Relaxed structures from a DFT study of an O vacancy near the interface of amorphous Al2O3 on amorphous InGaZn4O7

They can include metastable forms and reference structures, such as a clean host or a free molecule. Learned potentials proposed many of the starting structures, and made any amorphous part.

A periodic cell (Al104Ga22In22O309Zn88, charge +1, net moment 1 μB), relaxed in HSE06:
545
Lattice="11 11 0 -11 11 0 0 0 25.5228" pbc="T T T"
Al -7.382 12.327 0.034
Al 3.621 12.331 0.04
Zn 3.568 15.369 0.038
Zn 3.55 4.358 0.052
Zn 0.56 1.324 0.198
O -2.439 7.751 0.168
Zn 0.559 12.327 0.188
O -5.508 14.83 0.168
O 5.517 14.872 0.161
O -2.423 18.758 0.185
Al -0.317 4.57 0.334
Al -0.291 15.566 0.334
Zn 2.256 17.955 0.347
Zn 2.239 6.969 0.372
Zn -0.486 7.902 0.431
Zn -5.907 8.628 0.368
Zn 5.097 8.637 0.385
Zn -0.465 18.885 0.427
Ga -4.358 11.489 0.502
Ga 6.647 11.495 0.494
O -3.999 9.72 0.565
O 7.01 9.727 0.567
In -3.422 5.823 0.663
In -3.402 16.827 0.679
O -7.799 8.82 0.762
O 3.203 8.835 0.77
O 2.995 5.603 1.424
O -4.983 7.198 1.416
O 6.02 7.205 1.431
Zn -2.391 13.308 1.399
Zn 8.62 13.294 1.409
O 3.004 16.6 1.42
O -7.051 12.853 1.69
O 3.958 12.868 1.688
O -0.563 1.557 1.832
O -0.573 12.571 1.816
O -3.221 3.984 2.059
O -0.133 4.474 2.118
O 0.869 7.608 2.094
In -3.256 8.454 2.111
In 7.757 8.457 2.114
O -4.132 12.368 2.098
O 6.867 12.369 2.091
O -3.236 14.99 2.058
O -0.122 15.475 2.115
O 0.871 18.599 2.087
In -5.29 14.195 2.266
In 5.725 14.209 2.253
Zn 4.46 6.525 2.373
Zn 4.46 17.535 2.371
O -2.337 6.595 2.549
Zn 1.356 5.703 2.566
Zn -8.635 8.904 2.602
Zn 2.368 8.913 2.602
Zn 1.368 16.701 2.563
O -2.334 17.59 2.556
Zn -0.306 10.91 2.765
Zn 10.729 10.9 2.801
O -1.465 9.369 2.935
O -9.31 10.69 3.04
O 1.67 10.7 3.03
Ga 3.054 11.978 3.043
O -1.457 20.367 2.951
Ga -7.94 11.969 3.058
Zn 0.338 2.798 3.163
Zn 0.331 13.799 3.161
O 4.868 4.878 3.306
O 4.885 15.895 3.3
Zn -0.51 7.712 3.54
Zn -0.5 18.705 3.533
In -2.06 4.836 3.636
O -7.197 7.931 3.612
O 3.794 7.925 3.612
O -4.041 9.603 3.628
O 6.965 9.601 3.624
In -2.063 15.83 3.639
O 2.185 2.46 3.803
O -6.587 11.027 3.85
O 4.395 11.024 3.834
Zn 6.302 11.66 3.842
O 2.18 13.464 3.791
Zn -4.679 11.663 3.857
O 5.536 13.563 4.341
O 1.954 5.487 4.44
Zn -5.723 8.984 4.439
Zn 5.292 8.96 4.414
O -5.451 13.552 4.371
O 1.964 16.48 4.438
In 3.431 3.884 4.646
Ga -2.363 10.032 4.583
Ga 8.646 10.03 4.587
In 3.451 14.877 4.614
O -0.785 3.414 4.696
O -0.79 14.421 4.688
Zn -5.244 5.751 4.827
O -0.742 11.194 4.762
O 10.288 11.172 4.784
Zn -5.237 16.731 4.819
O 0.921 8.416 4.867
O 0.933 19.398 4.852
O -1.039 6.325 5.019
O -1.042 17.334 5.025
Zn 2.6 7.334 5.067
Zn 1.021 10.374 5.104
Zn 2.617 18.328 5.071
Zn -9.964 10.345 5.201
O -3.421 5.043 5.273
O 7.682 11.462 5.323
O -3.417 16.034 5.28
O -3.33 11.439 5.369
O 6.35 7.385 5.536
O -4.649 7.397 5.556
In 0.384 4.867 5.739
Zn -6.715 11.524 5.728
Zn 4.241 11.481 5.722
In 0.388 15.861 5.729
O -2.072 8.649 5.757
O -2.077 19.661 5.791
Zn -1.567 1.579 5.906
Ga -2.872 6.888 5.901
Ga -2.874 17.887 5.894
Zn -1.589 12.563 5.952
O 4.644 4.67 6.084
O 4.634 15.669 6.073
O -5.92 9.772 6.213
O 5.109 9.767 6.173
O -8.571 11.265 6.199
O 2.372 11.26 6.169
In -4.549 14.255 6.188
In 6.442 14.255 6.159
In -0.261 7.986 6.596
In -0.246 18.974 6.581
O 1.821 3.628 6.664
O 1.78 14.614 6.685
O -7.743 7.755 6.837
O 3.223 7.764 6.842
Zn -4.365 10.828 6.928
Zn 6.633 10.864 6.877
Zn 1.531 1.706 7.011
O -5.611 12.494 7.039
O 5.357 12.503 6.981
Zn 1.499 12.689 7.039
O 8.197 13.492 7.117
Zn -5.666 8.146 7.219
Zn 5.276 8.151 7.185
O -2.813 13.499 7.161
O 0.558 6.205 7.416
Zn -8.18 9.627 7.433
Zn 2.712 9.629 7.399
O 0.565 17.198 7.413
O 0.776 20.494 7.474
O -0.283 1.502 7.578
O 0.713 9.481 7.559
O -0.316 12.513 7.617
O -2.266 6.959 7.727
O -2.271 17.938 7.722
Zn 4.692 5.179 7.966
Zn 4.68 16.144 7.963
O -4.742 15.1 8.194
O 6.262 15.084 8.169
Zn 2.329 17.837 8.232
Zn 2.305 6.852 8.26
Zn -1.265 2.914 8.505
Ga 1.991 3.885 8.518
O -5.402 6.785 8.537
O 5.618 6.827 8.517
O -4.226 9.69 8.475
O 6.805 9.801 8.46
Zn 4.233 12.253 8.55
Ga 1.943 14.884 8.531
Zn -6.756 12.236 8.587
Zn -1.316 13.906 8.582
Zn 0.083 21.865 8.624
Zn 0.001 10.876 8.669
Zn -3.69 5.677 8.82
O 3.795 10.377 8.823
Zn -4.022 13.417 8.812
Zn 7.031 13.414 8.759
Zn -3.685 16.686 8.82
O -7.156 10.357 8.94
O -8.44 13.165 8.889
O 2.552 13.178 8.902
Zn -0.746 16.766 8.94
Zn -0.744 5.786 8.957
O 3.12 5.184 9.108
In 8.304 8.575 9.075
O 3.108 16.16 9.107
In -2.651 8.561 9.152
O -2.197 4.516 9.303
O 0.404 4.048 9.396
O -2.216 15.541 9.389
O 0.382 15.056 9.454
O 9.547 10.143 9.67
O -1.521 10.194 9.741
O 2.33 7.792 9.891
O 5.717 12.471 9.882
O 2.424 18.77 9.864
O -5.337 12.488 9.963
Zn -5.283 10.303 10.104
Zn 5.72 10.351 10.075
O -2.475 13.127 10.107
O 8.617 13.092 10.052
O -0.55 7.192 10.277
O -9.836 11.005 10.273
O 1.131 11.046 10.285
O -0.482 18.134 10.272
O -3.457 7.137 10.417
Zn -5.466 7.335 10.389
Zn 5.55 7.331 10.394
O -3.439 18.176 10.397
In 2.809 9.722 10.574
In -8.125 9.66 10.703
Ga 8.583 11.404 10.713
Ga -2.449 11.456 10.859
In -8.838 12.731 10.966
In 2.133 12.784 10.977
Ga -2.549 3.735 11.062
Ga 1.07 7.335 11.112
O 4.737 8.95 11.088
Ga -2.637 14.775 11.139
Ga 1.148 18.3 11.062
Zn 3.492 5.19 11.236
Zn 3.476 16.164 11.201
O -6.213 8.896 11.262
Ga 5.432 13.545 11.336
O 6.643 14.956 11.323
Zn 0.408 4.394 11.352
O 7.219 10.433 11.352
O -3.856 10.503 11.419
Ga -5.621 13.562 11.418
O -4.447 15.008 11.422
Zn 0.34 15.501 11.417
Zn -0.193 20.977 11.388
Zn -0.226 10.048 11.457
O -7.333 14.249 11.498
O 3.74 14.257 11.504
Zn -2.006 7.013 11.734
O 3.546 11.422 11.661
Zn -1.983 18.019 11.682
O -1.385 4.976 11.806
O -6.047 6.187 11.934
O 4.902 6.301 11.935
O -7.533 11.363 11.86
O -1.472 16.035 11.928
O 1.664 5.778 12.038
O 1.266 19.851 12.042
O 0.697 2.639 12.135
O 1.216 8.878 12.114
O 1.719 16.809 12.073
O 9.675 11.366 12.225
O -1.206 11.537 12.187
O 0.732 13.759 12.177
O -1.612 8.726 12.628
O -1.454 19.649 12.627
Zn -4.514 5.353 12.748
Zn -4.613 16.469 12.837
O -2.486 2.708 12.88
Zn 4.466 8.259 12.852
O -2.589 13.695 12.882
Zn -6.26 7.877 12.981
Zn -3.273 9.623 13.023
Zn 8.137 9.899 12.965
Ga -0.808 1.955 13.105
O 5.711 12.694 13.053
Ga -0.835 13.106 13.129
O -5.408 12.717 13.169
Al 4.206 11.568 13.272
Al -6.884 11.561 13.456
O -2.977 6.258 13.608
Zn 0.009 8.699 13.733
O -3.129 17.427 13.747
Zn 0.141 19.556 13.699
Zn -1.351 5.242 13.752
O 3.068 7.3 13.924
Zn -1.459 16.409 13.89
O 3.025 18.545 13.904
Al 1.864 6.006 13.954
O 4.511 10.051 14.009
Zn 4.336 14.274 13.989
Al 2.037 17.074 14.029
O 0.148 6.738 14.131
O -4.647 8.299 14.144
Ga -3.903 13.489 14.125
Ga 7.145 13.48 14.071
Zn 1.628 13.679 14.108
Zn 1.555 2.657 14.174
O 3.241 12.668 14.156
Zn -6.698 14.261 14.158
O 2.75 15.437 14.226
O 2.71 4.408 14.261
O 6.21 15.1 14.309
O 0.252 17.665 14.307
O 0.175 1.216 14.411
O -0.394 3.766 14.395
O -6.76 9.992 14.351
O 0.198 12.306 14.386
O -7.806 12.657 14.383
O -0.586 14.786 14.397
O -4.826 15.139 14.387
O 5.66 7.917 14.595
O -3.829 10.634 14.618
O 7.298 10.184 14.668
O 1.277 20.642 14.868
Al -3.381 7.313 14.988
Al -8.118 8.928 14.973
Al 7.372 7.372 15.195
Al 4.109 7.312 15.293
Al -5.214 9.725 15.267
Al 5.67 9.73 15.291
Al 0.207 11.039 15.487
Al -10.635 10.989 15.579
O 7.754 12.734 15.679
O -1.854 7.824 15.84
O -3.259 12.898 15.782
O 1.634 5.923 15.901
Al 0.045 6.771 15.95
O 9.735 10.35 15.966
O -1.378 10.496 16.03
Al 8.109 11.03 15.969
Al -2.996 11.19 16.023
Al 5.93 15.744 16.032
O 4.406 16.662 16.011
O 1.919 16.996 16.02
O -2.104 18.764 16.026
Al -0.247 3.825 16.123
O 4.275 5.726 16.075
O 4.603 14.193 16.103
Al -0.238 14.739 16.091
Al 3.018 15.39 16.123
Al -5.065 15.685 16.144
Al 0.291 17.652 16.122
Al 2.793 4.491 16.164
O 1.505 14.221 16.204
O -6.361 14.295 16.243
O 1.466 3.235 16.297
O -4.073 6.332 16.265
O -4.31 17.312 16.407
O 5.335 11.087 16.546
O -0.97 5.442 16.567
O -7.792 8.409 16.611
O -5.656 11.156 16.583
O -0.821 16.389 16.646
O 3.471 8.096 16.722
O -4.607 8.883 16.717
O 6.388 8.841 16.772
O -3.604 4.067 16.922
O 0.447 8.293 16.899
O 1.031 11.425 16.895
Al -1.203 9.005 16.963
O -3.513 15.144 17.003
Al -1.267 19.909 17.007
O -10.112 11.53 17.085
Al 4.852 12.736 17.066
Al -6.148 12.782 17.145
O 0.347 19.158 17.074
O -1.163 2.859 17.207
O -1.11 13.8 17.232
Al 1.643 12.924 17.446
Al 3.509 17.448 17.387
Al -2.532 5.353 17.506
Al -3.002 13.515 17.547
Al 7.975 13.45 17.473
Al 1.607 1.98 17.558
Al -2.377 16.356 17.602
Al 3.571 6.389 17.731
Al 2.048 8.596 17.713
O 7.747 10.97 17.724
Al -4.585 7.449 17.826
O -3.294 11.011 17.778
Al 6.451 7.417 17.936
O 3.305 12.476 17.9
O 3.101 15.668 17.908
Al 1.94 19.625 17.852
O 3.022 4.7 17.967
Al -4.933 10.231 18.008
Al 6.105 10.194 18.009
O -7.715 12.525 17.953
O -4.809 13.344 18.226
O 6.17 13.279 18.171
O -5.984 6.54 18.43
O 5.087 6.451 18.607
O -3.249 6.571 18.599
O 2.415 18.145 18.613
O 2.343 7.172 18.68
O -1.495 9.401 18.658
O -3.172 17.55 18.653
O -1.509 20.389 18.7
O -8.771 10.017 18.844
O 2.259 9.961 18.78
O 1.121 13.851 18.861
O 1.084 2.923 18.95
Al -0.828 3.06 19.087
O -1.858 4.551 19.064
O -5.036 8.803 19.089
O 5.985 8.773 19.14
O -2.184 12.874 19.097
O 8.8 12.855 19.055
Al -0.75 14.016 19.095
O -1.772 15.526 19.123
Al 8.961 11.102 19.248
Al 3.345 11.288 19.218
O -5.911 11.13 19.341
Al -2.063 11.114 19.251
O 5.103 11.089 19.316
Al -7.67 11.326 19.262
Al 2.516 15.11 19.444
Al 2.496 4.14 19.56
Al 5.741 14.051 19.686
Al -5.227 14.058 19.757
O -4.556 4.645 20.029
O 1.164 16.217 20.047
O 1.127 5.274 20.102
Al -2.818 5.594 20.145
Al -5.803 5.894 20.068
Al -1.007 8.484 20.075
O -7.034 14.079 20.124
O 3.942 14.061 20.079
O -4.492 15.627 20.143
O 0.75 19.382 20.138
Al -0.977 19.456 20.087
O 0.711 8.386 20.197
O -0.319 11.213 20.237
Al -2.754 16.561 20.202
Al 5.239 5.843 20.253
O 10.675 11.225 20.267
Al 2.053 17.898 20.325
Al 1.961 6.959 20.384
Al -9.816 10.117 20.426
Al 1.187 10.102 20.395
O -1.662 6.968 20.465
O -1.597 17.931 20.515
Al -5.959 8.601 20.583
Al 5.039 8.593 20.623
O -3.245 10.776 20.561
O 7.759 10.781 20.554
O 3.581 16.549 20.631
O 3.576 5.527 20.68
O -8.558 11.4 20.793
O 2.453 11.359 20.751
O -0.499 3.011 20.936
Al -4.893 11.307 20.884
Al 6.108 11.315 20.867
O -0.408 13.971 20.924
O -7.685 8.294 20.97
O 3.309 8.293 21.003
O 5.905 13.039 21.124
O -5.137 7.118 21.184
O -5.082 13.03 21.176
O 5.866 7.131 21.275
Al 0.537 4.336 21.438
Al 0.6 15.318 21.423
O -1.494 9.165 21.644
Al -0.26 1.411 21.66
O -5.705 9.948 21.665
O 5.295 9.962 21.668
Al -0.237 12.374 21.667
O -1.488 20.149 21.651
Al 4.259 13.613 21.83
Al -6.721 13.598 21.868
O 2.164 3.74 22.038
O -2.636 5.524 22.017
O 2.217 14.721 22.043
O -2.623 16.52 22.061
O 1.835 17.594 22.124
O 1.83 6.615 22.168
Al -1.977 7.272 22.188
Al -2.596 10.46 22.23
Al 8.415 10.468 22.224
Al -1.965 18.267 22.22
O 0.933 10.072 22.347
O 0.949 21.046 22.357
Al 3.264 5.303 22.537
O -1.761 12.104 22.512
O 9.234 12.108 22.515
Al 3.297 16.302 22.5
Al -8.657 11.297 22.583
Al 2.355 11.29 22.554
Al -8.021 8.035 22.737
O 3.961 12.12 22.74
Al 2.982 8.037 22.775
O -7.042 12.117 22.774
O -6.282 15.056 22.83
O 4.728 15.055 22.805
O 1.059 1.595 22.923
O 1.084 12.589 22.923
O -0.234 4.797 22.972
O -3.368 7.913 23.007
O -4.161 11.294 22.987
O 6.84 11.303 22.984
O -0.202 15.773 22.952
Al -5.02 7.187 23.08
Al 5.976 7.195 23.149
O 7.644 7.893 23.055
O -6.783 6.799 23.152
O 4.206 6.791 23.201
Al -2.063 4.571 23.347
O -0.567 7.476 23.269
O -0.552 18.468 23.286
Al -0.384 9.291 23.367
Al -5.937 10.531 23.389
Al 5.066 10.551 23.385
O -3.439 14.355 23.415
O 7.554 14.358 23.399
Al -2.028 15.549 23.362
Al -0.377 20.283 23.374
O -7.743 9.819 23.475
O 3.249 9.829 23.483
Al -3.096 12.632 23.543
Al 7.903 12.64 23.541
Al 0.831 17.326 23.647
Al 0.805 6.336 23.668
Al 1.631 3.237 23.77
Al 1.661 14.238 23.764
O -2.036 9.928 23.891
O 8.974 9.933 23.889
Al -4.956 15.186 24.027
Al 6.043 15.195 24
O 2.258 5.057 24.095
O -5.245 8.843 24.085
O 5.751 8.852 24.096
O 2.288 16.065 24.078
O -4.454 5.855 24.209
O 1.929 7.855 24.229
O 1.943 18.842 24.201
O -4.468 16.847 24.26
Al -3.303 8.873 24.549
Al 7.716 8.883 24.565
O 3.031 13.712 24.748
O -7.997 13.709 24.753
Al -8.877 9.549 24.99
Al 2.116 9.565 25.003
O 0.381 3.144 25.095
O -1.93 4.729 25.126
O 0.296 9.532 25.075
O -5.954 11.389 25.08
O 5.048 11.4 25.074
O 0.407 14.146 25.087
O -1.908 15.722 25.135
O 0.307 20.513 25.076
O -2.98 12.449 25.265
O 8.024 12.458 25.264
O 0.337 6.141 25.43
O 0.362 17.13 25.416
O -8.826 11.299 25.486
O 2.177 11.306 25.518
